Relaxed crystal structures

Sc5Ni4Si6 (Immm), relaxed in r2SCAN:
{"group": "Immm", "cell": {"a": 3.896, "b": 8.999, "c": 13.028}, "sites": [["Sc", "2a", 0, 0, 0], ["Sc", "4h", 0, 0.1735, 0.5], ["Sc", "4i", 0, 0, 0.2738], ["Ni", "8l", 0, 0.2677, 0.1721], ["Si", "4j", 0.5, 0, 0.4091], ["Si", "8l", 0, 0.366, 0.345]]}

Sc2NiSi3 (Amm2), relaxed in r2SCAN:
{"group": "Amm2", "cell": {"a": 3.635, "b": 4.054, "c": 12.596}, "sites": [["Sc", "2a", 0, 0, 0.104], ["Sc", "2b", 0.5, 0, 0.9147], ["Ni", "2a", 0, 0, 0.7338], ["Si", "2b", 0.5, 0, 0.2723], ["Si", "2a", 0, 0, 0.4289], ["Si", "2b", 0.5, 0, 0.5931]]}

Sc2NiSi3 (Amm2), relaxed in r2SCAN:
{"group": "Amm2", "cell": {"a": 3.526, "b": 3.976, "c": 13.744}, "sites": [["Sc", "2a", 0, 0, 0.104], ["Sc", "2b", 0.5, 0, 0.9112], ["Si", "2a", 0, 0, 0.7586], ["Si", "2b", 0.5, 0, 0.2694], ["Ni", "2a", 0, 0, 0.4112], ["Si", "2b", 0.5, 0, 0.5376]]}

Sc4Ni3Ir (Pmmm), relaxed in r2SCAN:
{"group": "Pmmm", "cell": {"a": 3.137, "b": 4.505, "c": 8.996}, "sites": [["Sc", "1a", 0, 0, 0], ["Sc", "1c", 0, 0, 0.5], ["Sc", "2r", 0, 0.5, 0.2464], ["Ni", "1f", 0.5, 0.5, 0], ["Ni", "2s", 0.5, 0, 0.2507], ["Ir", "1h", 0.5, 0.5, 0.5]]}

Sc4Ni3Ir (Im-3m), relaxed in r2SCAN:
{"group": "Im-3m", "cell": {"a": 6.337}, "sites": [["Sc", "8c", 0.25, 0.25, 0.25], ["Ni", "6b", 0, 0.5, 0.5], ["Ir", "2a", 0, 0, 0]]}
